Relaxed structures from a DFT study of interstitial H near the interface of SiO2 on Si(111)

They can include metastable forms and reference structures, such as a clean host or a free molecule. Learned potentials proposed many of the starting structures, and made any amorphous part.

A periodic cell (H7O85Si182, net moment 1 μB), relaxed in r2SCAN:
274
Lattice="11.5491 0 0 0 13.3358 0 -0.2515 0.7446 30.4363" pbc="T T T"
Si 7.601 0.198 0.649
Si 9.539 3.626 0.551
Si 11.431 0.284 0.686
Si 1.951 3.45 0.727
Si 0.023 6.896 0.727
Si 3.744 6.932 0.736
Si 1.848 10.275 0.709
Si 5.603 10.334 0.683
Si 9.583 10.26 0.663
Si 3.774 0.388 0.769
Si 5.667 3.599 0.805
Si 7.611 6.851 0.839
Si 7.586 9.166 1.338
Si 7.641 2.463 1.381
Si 11.453 2.508 1.432
Si 1.842 12.52 1.424
Si 1.888 5.714 1.482
Si 9.603 5.805 1.48
Si 11.487 9.135 1.478
Si 3.747 9.154 1.513
Si 5.663 12.522 1.503
Si 9.535 12.471 1.471
Si 5.652 5.815 1.572
Si 3.814 2.499 1.74
Si 7.613 9.158 3.744
Si 7.642 2.472 3.776
Si 11.468 2.494 3.812
Si 1.868 5.772 3.846
Si 9.582 5.802 3.836
Si 11.474 9.141 3.831
Si 1.843 12.498 3.802
Si 9.543 12.479 3.826
Si 5.68 5.82 3.904
Si 3.77 9.152 3.859
Si 5.685 12.498 3.857
Si 3.788 2.487 4.032
Si 9.55 1.369 4.604
Si 7.636 4.696 4.595
Si 11.484 4.694 4.646
Si 1.846 8.015 4.607
Si 9.53 8.042 4.589
Si 5.708 8.058 4.625
Si 3.754 11.383 4.63
Si 7.615 11.362 4.598
Si 11.473 11.372 4.603
Si 1.821 1.362 4.653
Si 5.739 1.367 4.668
Si 3.774 4.718 4.723
Si 1.832 1.359 7.012
Si 5.726 1.363 7.014
Si 9.551 1.369 6.969
Si 7.638 4.705 6.958
Si 11.484 4.701 6.995
Si 1.853 8.027 6.963
Si 9.543 8.04 6.964
Si 5.711 8.053 6.983
Si 3.767 11.377 6.992
Si 7.628 11.361 6.963
Si 11.472 11.371 6.964
Si 3.779 4.712 7.05
Si 7.641 0.24 7.772
Si 11.454 0.245 7.787
Si 3.777 0.264 7.787
Si 1.846 3.587 7.791
Si 5.724 3.595 7.768
Si 9.55 3.592 7.755
Si 3.78 6.942 7.777
Si 7.624 6.927 7.77
Si 11.474 6.932 7.758
Si 1.836 10.249 7.752
Si 5.7 10.271 7.772
Si 9.551 10.26 7.766
Si 1.853 3.592 10.139
Si 5.734 3.595 10.113
Si 9.554 3.599 10.105
Si -0.059 6.934 10.12
Si 3.784 6.933 10.125
Si 7.627 6.932 10.139
Si 1.833 10.242 10.108
Si 5.707 10.269 10.131
Si 9.557 10.265 10.135
Si 7.635 13.577 10.125
Si 11.453 13.58 10.147
Si 3.78 0.264 10.155
Si -0.088 2.481 10.895
Si 3.802 2.513 10.897
Si 7.649 2.463 10.893
Si 1.865 5.816 10.918
Si 5.694 5.807 10.918
Si 9.566 5.825 10.889
Si -0.086 9.14 10.95
Si 3.769 9.156 10.886
Si 7.634 9.162 10.924
Si 1.839 12.459 10.89
Si 5.71 12.483 10.941
Si 9.529 12.475 10.969
Si -0.079 2.484 13.24
Si 3.819 2.54 13.245
Si 7.666 2.461 13.242
Si 9.586 5.83 13.237
Si 3.767 9.154 13.227
Si 1.833 12.443 13.237
Si 1.882 5.815 13.282
Si 5.691 5.796 13.28
Si -0.095 9.131 13.329
Si 7.642 9.167 13.288
Si 5.711 12.485 13.309
Si 9.506 12.484 13.345
Si 1.888 1.369 13.855
Si 7.667 4.695 13.943
Si 5.719 1.402 14.03
Si -0.051 4.702 14.033
Si 5.698 8.044 13.963
Si 3.77 11.358 14.035
Si 9.574 1.385 14.128
Si 1.87 8.035 14.063
Si 9.514 8.011 14.137
Si -0.117 11.37 14.078
Si 3.772 4.727 14.196
Si 7.592 11.353 14.205
Si 1.929 1.346 16.14
Si 7.697 4.662 16.257
Si 5.695 8.044 16.281
Si 5.716 1.415 16.374
Si -0.015 4.716 16.383
Si 1.887 8.041 16.418
Si 3.742 11.347 16.383
Si 11.376 11.363 16.437
Si 9.605 1.41 16.523
Si 9.481 7.946 16.532
Si 3.776 4.734 16.648
Si 7.552 11.333 16.633
Si 3.8 13.586 17.044
Si 1.769 10.28 17.109
Si 0.067 13.622 17.08
Si 1.815 3.453 17.167
Si 5.807 3.643 17.17
Si 9.619 3.683 17.247
Si 7.454 6.793 17.169
Si -0.035 6.933 17.18
Si 7.607 13.649 17.188
Si 3.854 7.053 17.326
Si 5.557 10.158 17.293
Si 9.496 10.159 17.323
H 3.756 13.62 18.524
O 1.52 2.997 18.745
O 6.926 6.471 18.726
O 1.654 10.322 18.742
O 0.535 13.79 18.663
O 7.415 0.546 18.813
O 6.161 3.872 18.777
O 9.735 3.921 18.887
O 4.133 7.446 18.931
O 5.237 9.857 18.908
O 9.569 9.926 18.971
Si 0.159 6.844 19.511
Si 1.19 1.634 19.563
Si 6.573 5.174 19.663
H 1.193 5.856 19.902
Si 4.53 8.734 19.874
O 10.236 6.306 20.037
O 0.592 8.306 20.128
O 7.986 11.667 20.051
Si 9.53 4.843 20.217
Si 1.609 9.58 20.168
Si 8.027 13.273 20.163
O 2.531 1.089 20.279
Si 8.907 10.38 20.376
O 9.534 13.797 20.36
O 7.937 4.906 20.49
O 3.134 9.199 20.546
O 0.122 1.92 20.735
O 5.312 5.383 20.669
O 7.986 9.247 21.063
O 5.527 8.5 21.152
O 1.109 10.673 21.239
O 10.043 10.749 21.443
O 7.193 13.745 21.428
Si 10.627 0.915 21.453
O 4.768 1.386 21.54
O 10.187 4.194 21.523
Si 3.17 1.46 21.706
Si -0.127 11.313 22.038
O -0.161 12.927 21.973
O 2.721 2.959 22.143
Si 6.706 9.182 22.056
Si 5.183 5.53 22.277
Si 6.029 0.88 22.399
O 9.994 1.818 22.65
O 1.367 6.812 22.601
O 6.311 10.663 22.586
O 6.627 6.124 22.677
O 3.925 6.456 22.742
Si 10.443 3.374 22.877
O 2.655 13.77 22.859
H 0.58 7.209 22.982
O 5.109 4.123 23.072
O 6.62 2.036 23.343
O 0.432 3.41 23.281
O 5.566 13.01 23.343
Si 2.001 3.385 23.539
O 7.079 8.437 23.468
Si 2.548 6.345 23.611
O -0.005 10.85 23.568
Si 6.042 11.581 23.887
Si 7.002 6.918 24.019
Si 5.997 3.287 24.128
O 9.703 4.091 24.106
O 2.459 4.81 24.081
Si 2.279 0.703 24.421
O 8.402 6.364 24.648
O 2.373 2.293 24.673
O 0.754 13.609 24.687
O 7.219 4.088 24.783
O 4.828 11.038 24.799
O 2.306 10.861 24.935
O 7.343 11.754 24.851
H 9.873 13.039 24.864
O 2.384 7.156 25.013
Si 0.722 10.577 24.972
Si 8.634 4.794 25.061
O 5.768 6.629 25.055
H 8.852 1.748 25.153
O 5.041 2.832 25.348
O 0.574 9.015 25.3
O 3.308 13.232 25.37
Si 3.55 11.645 25.581
Si 11.114 13.05 25.635
Si 1.475 7.936 26.096
O 0.038 11.548 26.07
Si 7.545 11.973 26.447
O 9.071 4.658 26.612
Si 5.717 6.263 26.638
O 7.521 13.538 26.844
Si 5.082 3.239 26.914
O 8.949 11.292 26.889
O 10.925 13.964 26.943
O 5.788 4.697 27.02
O 0.353 7.12 26.96
O 7.028 7.021 27.158
O 2.474 8.601 27.187
O 3.763 11.417 27.172
O 4.35 6.786 27.288
O 6.37 11.244 27.254
O 3.618 3.302 27.567
O 5.902 2.115 27.722
O 8.464 2.423 27.843
O 10.92 3.154 27.785
O 10.637 9.366 27.792
O 1.548 1.76 27.912
Si 9.408 3.718 27.889
Si 7.292 1.345 27.965
Si -0.052 1.658 28.032
Si 3.756 8.081 28.028
O 4.904 9.212 28.042
Si 5.025 10.821 28
O 9.468 7.045 28.075
Si 10.909 7.776 28.069
Si 9.316 10.268 28.084
O 8.073 9.233 28.248
Si 7.97 7.62 28.288
Si 2.677 2.623 28.68
O 9.229 4.455 29.326
O 7.298 14.045 29.448
O 11.065 1.085 29.48
O 0.01 7.598 29.53
O 3.356 7.688 29.531
O 9.474 11.107 29.452
O 5.075 11.358 29.513
O 3.508 1.569 29.603
O 1.978 3.805 29.567
O 7.281 7.21 29.674
H 1.614 10.972 29.653
H 5.25 4.363 29.759

A periodic cell (H7O85Si182, net moment 1 μB), relaxed in r2SCAN:
274
Lattice="11.5491 0 0 0 13.3358 0 -0.2515 0.7446 30.4363" pbc="T T T"
Si 7.583 0.218 0.43
Si 9.586 3.684 0.566
Si 9.602 10.297 0.618
Si 5.623 10.368 0.632
Si 11.441 0.301 0.668
Si 3.765 0.404 0.732
Si 1.945 3.452 0.724
Si 0.01 6.889 0.72
Si 3.724 6.918 0.717
Si 1.855 10.295 0.687
Si 5.689 3.618 0.767
Si 7.625 6.843 0.833
Si 7.679 2.465 1.294
Si 7.613 9.179 1.298
Si 1.854 12.536 1.432
Si 9.517 12.517 1.405
Si 11.47 2.517 1.465
Si 1.887 5.717 1.505
Si 9.619 5.831 1.549
Si 11.503 9.147 1.451
Si 3.774 9.165 1.461
Si 5.7 12.563 1.451
Si 5.658 5.827 1.563
Si 3.847 2.519 1.716
Si 7.653 2.481 3.706
Si 7.624 9.17 3.709
Si 11.476 2.498 3.827
Si 11.48 9.15 3.806
Si 3.782 9.159 3.815
Si 1.851 12.505 3.798
Si 5.694 12.515 3.806
Si 9.54 12.499 3.768
Si 1.866 5.781 3.857
Si 5.684 5.83 3.893
Si 9.585 5.82 3.879
Si 3.797 2.497 4.007
Si 5.762 1.382 4.64
Si 9.549 1.379 4.591
Si 7.639 4.693 4.587
Si 1.86 8.033 4.597
Si 5.722 8.073 4.607
Si 9.54 8.068 4.597
Si 3.775 11.391 4.607
Si 7.625 11.379 4.569
Si 11.471 11.387 4.579
Si 1.839 1.371 4.656
Si 3.785 4.727 4.72
Si 11.494 4.7 4.668
Si 7.639 4.707 6.949
Si 7.633 11.371 6.94
Si 11.472 11.38 6.944
Si 1.843 1.365 7.011
Si 5.736 1.372 6.991
Si 9.552 1.375 6.956
Si 3.785 4.718 7.047
Si 11.49 4.708 7.009
Si 1.861 8.039 6.953
Si 5.718 8.062 6.968
Si 9.549 8.057 6.966
Si 3.777 11.382 6.971
Si 1.842 10.262 7.74
Si 7.646 0.247 7.766
Si 3.792 0.269 7.776
Si 11.46 0.253 7.778
Si 1.857 3.593 7.798
Si 5.73 3.599 7.768
Si 9.553 3.597 7.755
Si 7.631 6.933 7.762
Si 11.483 6.945 7.758
Si 3.79 6.952 7.772
Si 5.71 10.28 7.764
Si 9.556 10.276 7.765
Si 11.456 0.249 10.14
Si 3.788 0.267 10.147
Si 1.859 3.595 10.143
Si 5.737 3.597 10.113
Si 9.556 3.602 10.105
Si -0.054 6.941 10.12
Si 3.789 6.937 10.122
Si 7.63 6.935 10.133
Si 1.836 10.25 10.099
Si 5.712 10.274 10.125
Si 9.56 10.274 10.133
Si 7.637 13.581 10.121
Si -0.083 2.484 10.896
Si 3.808 2.514 10.9
Si 7.652 2.467 10.898
Si 1.87 5.821 10.921
Si 5.7 5.81 10.919
Si 9.57 5.831 10.89
Si -0.082 9.148 10.95
Si 3.772 9.163 10.882
Si 7.639 9.166 10.921
Si 1.846 12.465 10.887
Si 5.714 12.486 10.941
Si 9.534 12.483 10.971
Si -0.077 2.485 13.241
Si 3.822 2.539 13.248
Si 7.668 2.461 13.248
Si 9.588 5.832 13.24
Si 3.766 9.156 13.226
Si 1.837 12.445 13.235
Si 1.882 5.816 13.286
Si 5.695 5.795 13.283
Si -0.095 9.134 13.33
Si 7.644 9.168 13.287
Si 5.712 12.485 13.31
Si 9.509 12.487 13.349
Si 1.891 1.37 13.86
Si 5.722 1.401 14.038
Si -0.051 4.702 14.041
Si 7.673 4.695 13.955
Si 5.699 8.045 13.96
Si 3.772 11.359 14.041
Si 9.577 1.388 14.136
Si 1.87 8.036 14.067
Si 9.516 8.013 14.145
Si -0.112 11.373 14.083
Si 3.774 4.726 14.197
Si 7.594 11.354 14.206
Si 1.93 1.343 16.145
Si 7.704 4.656 16.272
Si 5.691 8.04 16.277
Si 5.718 1.411 16.382
Si -0.02 4.713 16.393
Si 1.879 8.035 16.423
Si 3.741 11.342 16.391
Si 11.38 11.362 16.442
Si 9.606 1.409 16.53
Si 9.477 7.945 16.544
Si 3.774 4.729 16.646
Si 7.55 11.33 16.632
Si 1.77 10.272 17.122
Si 0.068 13.621 17.087
Si 3.8 13.583 17.052
Si 1.813 3.45 17.174
Si 5.807 3.64 17.174
Si 7.445 6.79 17.176
Si -0.041 6.927 17.196
Si 7.61 13.644 17.196
Si 9.624 3.676 17.282
Si 3.85 7.047 17.323
Si 5.558 10.15 17.3
Si 9.496 10.164 17.325
H 3.752 13.621 18.532
O 0.533 0.457 18.668
O 1.515 2.996 18.748
O 6.901 6.473 18.724
O 7.425 0.539 18.817
O 6.153 3.873 18.778
O 1.66 10.305 18.754
O 9.75 3.897 18.922
O 4.129 7.433 18.925
O 5.244 9.836 18.909
O 9.569 9.955 18.969
Si 0.179 6.817 19.53
Si 1.183 1.637 19.576
Si 6.56 5.175 19.671
H 1.233 5.838 19.884
Si 4.543 8.709 19.88
O 10.275 6.261 20.08
O 0.607 8.284 20.133
O 7.975 11.675 20.086
Si 1.621 9.56 20.182
Si 8.024 13.283 20.184
O 2.525 1.088 20.284
Si 9.53 4.816 20.26
Si 8.905 10.386 20.384
O 9.537 13.795 20.374
O 7.933 4.916 20.476
O 3.149 9.182 20.551
O 0.11 1.926 20.741
O 5.306 5.369 20.682
O 7.996 9.229 21.039
O 5.55 8.45 21.139
O 1.116 10.646 21.253
O 10.049 10.743 21.444
O 7.19 13.8 21.428
Si 10.633 0.905 21.469
O 4.753 1.382 21.556
O 10.109 4.167 21.601
Si 3.156 1.457 21.72
Si -0.12 11.302 22.044
O -0.138 12.914 21.954
O 2.689 2.951 22.149
Si 6.73 9.131 22.051
Si 5.182 5.494 22.297
Si 6.012 0.865 22.418
O 1.373 6.793 22.586
O 6.304 10.598 22.581
O 10.008 1.776 22.689
O 6.632 6.073 22.692
O 3.93 6.438 22.752
Si 10.412 3.34 22.948
O 2.635 13.76 22.862
H 0.578 7.173 22.968
O 5.077 4.08 23.071
O 0.413 3.427 23.298
O 5.561 12.946 23.295
O 6.565 1.991 23.413
O 7.144 8.378 23.441
Si 1.983 3.381 23.553
Si 2.548 6.334 23.611
O -0.014 10.849 23.576
Si 6.037 11.531 23.875
Si 7.035 6.87 24.028
O 2.448 4.805 24.094
Si 5.952 3.266 24.167
O 9.682 3.983 24.222
Si 2.261 0.689 24.428
O 2.357 2.28 24.676
O 7.165 4.131 24.732
O 8.419 6.313 24.695
O 0.734 13.6 24.69
O 4.797 11.006 24.763
O 7.331 11.692 24.837
H 9.844 13.047 24.876
O 2.373 7.171 24.997
Si 0.698 10.57 24.988
O 2.283 10.835 24.958
Si 8.593 4.729 25.131
O 5.779 6.648 25.053
O 0.534 9.006 25.311
O 5.003 2.874 25.405
O 3.292 13.208 25.364
Si 3.543 11.621 25.572
Si 11.087 13.05 25.64
Si 1.455 7.93 26.086
O 0.015 11.548 26.078
H 7.696 2.136 26.372
Si 7.535 11.856 26.451
Si 5.702 6.3 26.638
O 8.943 4.574 26.702
O 8.948 11.138 26.835
Si 5.098 3.279 26.975
O 5.812 4.748 27.042
O 0.359 7.08 26.95
O 7.506 13.342 26.974
O 10.912 13.965 26.95
O 6.952 7.146 27.184
O 2.433 8.603 27.195
O 6.375 10.989 27.164
O 3.782 11.389 27.159
O 4.306 6.801 27.252
O 3.614 3.416 27.604
Si 7.37 1.501 27.717
O 10.897 3.165 27.75
O 1.552 1.827 27.819
O 5.849 2.174 27.848
O 10.677 9.331 27.834
O 9.443 7.037 27.948
Si -0.044 1.689 27.996
Si 9.405 3.743 28.022
Si 10.898 7.726 28.046
Si 3.694 8.05 28.045
Si 5.033 10.775 27.987
Si 9.354 10.238 28.1
O 4.814 9.189 28.196
Si 7.975 7.614 28.3
O 8.129 9.216 28.432
O 8.491 2.513 28.476
Si 2.655 2.67 28.644
O 7.206 14.012 29.299
O 9.465 4.672 29.377
O 9.547 11.155 29.421
O 11.179 1.115 29.473
O -0.057 7.499 29.53
O 3.266 7.577 29.526
O 5.141 11.403 29.468
O 3.434 1.587 29.583
O 1.924 3.814 29.568
H 1.609 11.014 29.632
H 5.232 4.413 29.732
O 7.357 7.107 29.696

A periodic cell (H7O85Si182, charge -1), relaxed in r2SCAN:
274
Lattice="11.5491 0 0 0 13.3358 0 -0.2515 0.7446 30.4363" pbc="T T T"
Si 9.56 3.607 0.538
Si 7.609 0.189 0.66
Si 11.449 0.278 0.681
Si 1.965 3.443 0.736
Si 0.033 6.878 0.732
Si 3.75 6.918 0.741
Si 1.862 10.265 0.707
Si 5.622 10.326 0.675
Si 9.601 10.253 0.666
Si 3.788 0.382 0.772
Si 5.679 3.587 0.812
Si 7.622 6.829 0.842
Si 7.602 9.151 1.329
Si 7.657 2.456 1.381
Si 11.469 2.497 1.439
Si 1.856 12.51 1.423
Si 1.898 5.704 1.497
Si 9.615 5.785 1.483
Si 3.764 9.145 1.506
Si 11.502 9.122 1.477
Si 5.674 12.51 1.511
Si 9.551 12.466 1.47
Si 5.66 5.804 1.577
Si 3.827 2.489 1.75
Si 7.626 9.145 3.737
Si 7.656 2.463 3.776
Si 11.481 2.485 3.815
Si 9.594 5.788 3.838
Si 11.488 9.128 3.829
Si 1.857 12.487 3.8
Si 9.557 12.47 3.824
Si 1.879 5.762 3.857
Si 5.691 5.809 3.909
Si 3.784 9.143 3.854
Si 5.695 12.486 3.861
Si 3.801 2.477 4.04
Si 9.564 1.359 4.606
Si 7.648 4.685 4.598
Si 1.861 8.006 4.608
Si 5.721 8.049 4.623
Si 9.543 8.03 4.586
Si 7.629 11.35 4.595
Si 3.766 11.371 4.632
Si 11.486 11.361 4.601
Si 1.833 1.35 4.655
Si 5.754 1.357 4.669
Si 3.787 4.707 4.729
Si 11.496 4.683 4.652
Si 1.844 1.347 7.013
Si 5.74 1.353 7.014
Si 9.564 1.359 6.969
Si -0.053 4.691 6.999
Si 7.651 4.695 6.96
Si 1.866 8.017 6.964
Si 5.725 8.043 6.982
Si 9.556 8.029 6.961
Si 7.641 11.35 6.96
Si 3.779 11.366 6.993
Si 11.485 11.36 6.962
Si 3.792 4.702 7.054
Si 7.654 0.228 7.769
Si 11.467 0.233 7.785
Si 3.791 0.252 7.785
Si 1.859 3.575 7.791
Si 5.737 3.584 7.768
Si 9.563 3.581 7.756
Si -0.061 6.922 7.756
Si 3.795 6.933 7.776
Si 7.638 6.917 7.769
Si 1.849 10.238 7.752
Si 9.564 10.248 7.762
Si 5.714 10.261 7.77
Si 1.867 3.579 10.137
Si 5.749 3.584 10.112
Si 9.569 3.587 10.105
Si -0.044 6.923 10.117
Si 3.799 6.921 10.122
Si 7.641 6.921 10.137
Si 1.848 10.231 10.106
Si 5.722 10.259 10.128
Si 9.572 10.253 10.131
Si -0.082 13.568 10.145
Si 7.65 13.565 10.121
Si 3.795 0.253 10.153
Si -0.073 2.468 10.893
Si 3.817 2.501 10.894
Si 7.664 2.451 10.891
Si 1.88 5.803 10.912
Si 5.71 5.795 10.915
Si 9.581 5.814 10.886
Si -0.071 9.128 10.945
Si 3.785 9.145 10.88
Si 7.649 9.151 10.92
Si 1.854 12.447 10.885
Si 5.726 12.472 10.935
Si 9.543 12.463 10.964
Si 7.681 2.449 13.239
Si -0.064 2.472 13.237
Si 3.834 2.529 13.242
Si 9.602 5.818 13.234
Si 3.783 9.143 13.22
Si 1.847 12.431 13.231
Si 1.898 5.801 13.274
Si 5.706 5.785 13.276
Si -0.081 9.119 13.322
Si 7.657 9.156 13.284
Si 5.728 12.475 13.302
Si 9.52 12.473 13.34
Si 1.904 1.357 13.85
Si 7.682 4.683 13.938
Si 5.734 1.391 14.027
Si -0.034 4.69 14.03
Si 1.886 8.021 14.047
Si 5.714 8.033 13.958
Si 3.787 11.348 14.022
Si 9.589 1.374 14.126
Si 9.53 7.999 14.132
Si -0.103 11.357 14.072
Si 3.788 4.715 14.193
Si 7.607 11.342 14.2
Si 1.943 1.333 16.133
Si 7.711 4.651 16.251
Si 5.711 8.034 16.276
Si 5.73 1.405 16.371
Si 0.002 4.705 16.379
Si 1.904 8.026 16.399
Si 3.761 11.338 16.367
Si 11.388 11.35 16.43
Si 9.619 1.4 16.521
Si 9.498 7.934 16.527
Si 3.789 4.723 16.646
Si 7.566 11.323 16.628
Si 3.814 13.575 17.04
Si 1.789 10.265 17.08
Si 0.08 13.609 17.073
Si 1.83 3.437 17.166
Si 5.821 3.634 17.17
Si 9.633 3.676 17.242
Si 7.47 6.783 17.164
Si -0.015 6.924 17.173
Si 7.619 13.638 17.186
Si 3.867 7.044 17.32
Si 5.57 10.148 17.288
Si 9.507 10.146 17.322
H 3.766 13.604 18.52
O 1.538 2.975 18.74
O 6.939 6.465 18.72
O 1.694 10.295 18.711
O 0.549 13.772 18.654
O 7.42 0.535 18.809
O 6.174 3.869 18.776
O 9.742 3.923 18.879
O 4.137 7.443 18.925
O 5.244 9.85 18.901
O 9.57 9.911 18.967
Si 0.169 6.848 19.508
Si 1.198 1.614 19.563
Si 6.585 5.171 19.664
H 1.193 5.856 19.911
Si 4.537 8.729 19.872
O 10.236 6.317 20.013
O 7.989 11.656 20.04
O 0.604 8.31 20.118
Si 9.543 4.848 20.209
Si 1.622 9.585 20.151
Si 8.03 13.263 20.163
O 2.531 1.061 20.282
Si 8.915 10.374 20.376
O 9.537 13.786 20.353
O 7.95 4.905 20.489
O 3.143 9.197 20.546
O 0.119 1.91 20.719
O 5.323 5.386 20.666
O 5.537 8.489 21.144
O 7.992 9.243 21.066
O 1.113 10.709 21.176
O 10.055 10.747 21.43
O 7.189 13.734 21.422
Si 10.625 0.91 21.453
O 4.762 1.355 21.532
O 10.221 4.213 21.507
Si 3.165 1.427 21.717
Si -0.112 11.312 22.029
O -0.159 12.925 21.968
O 2.721 2.931 22.143
Si 6.71 9.178 22.057
Si 5.183 5.529 22.276
Si 6.025 0.863 22.398
O 9.978 1.839 22.616
O 1.354 6.806 22.624
O 6.3 10.653 22.581
O 6.625 6.122 22.683
O 3.92 6.45 22.738
Si 10.449 3.382 22.864
O 2.653 13.743 22.866
H 0.621 7.288 23.014
O 5.103 4.121 23.062
O 6.601 2.035 23.328
O 0.434 3.397 23.276
O 5.573 12.998 23.348
Si 2.002 3.355 23.542
O 7.08 8.432 23.468
O 0.054 10.777 23.521
Si 2.546 6.328 23.618
Si 6.037 11.565 23.893
Si 7.002 6.916 24.026
Si 5.991 3.285 24.119
O 9.707 4.125 24.075
O 2.464 4.788 24.068
Si 2.244 0.664 24.435
O 2.365 2.264 24.673
O 8.397 6.365 24.664
O 0.744 13.551 24.692
O 7.22 4.09 24.757
O 4.818 11.021 24.795
O 7.34 11.723 24.85
O 2.397 7.131 25.025
Si 0.708 10.572 24.977
O 2.303 10.832 24.963
H 9.033 1.365 25.083
H 8.578 1.959 25.116
Si 8.637 4.789 25.053
O 5.767 6.631 25.062
O 5.042 2.846 25.348
O 0.578 8.991 25.292
O 3.317 13.218 25.367
Si 10.93 13.029 25.535
Si 3.542 11.632 25.587
O -0.015 11.519 26.038
Si 1.478 7.926 26.094
Si 7.561 11.936 26.442
O 9.068 4.619 26.603
Si 5.727 6.263 26.646
Si 5.099 3.24 26.916
O 8.941 11.232 26.901
O 7.496 13.486 26.883
O 5.816 4.696 27.022
O 0.364 7.096 26.963
O 10.987 13.881 26.964
O 7.031 7.038 27.163
O 2.475 8.582 27.194
O 6.383 11.179 27.234
O 3.776 11.405 27.179
O 4.358 6.773 27.302
O 3.642 3.32 27.584
O 5.914 2.107 27.714
O 10.933 3.112 27.75
O 10.652 9.335 27.818
O 1.577 1.765 27.923
O 8.469 2.391 27.868
Si 9.428 3.675 27.876
Si 7.293 1.318 27.972
Si -0.028 1.611 28.002
Si 3.752 8.064 28.041
Si 5.038 10.803 27.997
O 9.476 7.014 28.069
Si 10.92 7.744 28.073
O 4.894 9.197 28.082
Si 9.336 10.244 28.105
Si 7.985 7.596 28.305
O 8.1 9.206 28.325
Si 2.694 2.629 28.686
O 9.266 4.425 29.316
O 11.093 1.099 29.485
O 0.016 7.553 29.537
O 3.344 7.655 29.539
O 9.506 11.105 29.46
O 5.106 11.361 29.507
O 7.28 14.036 29.465
O 3.533 1.581 29.614
O 2.001 3.814 29.578
O 7.295 7.153 29.683
H 1.625 10.964 29.652
H 5.258 4.354 29.768
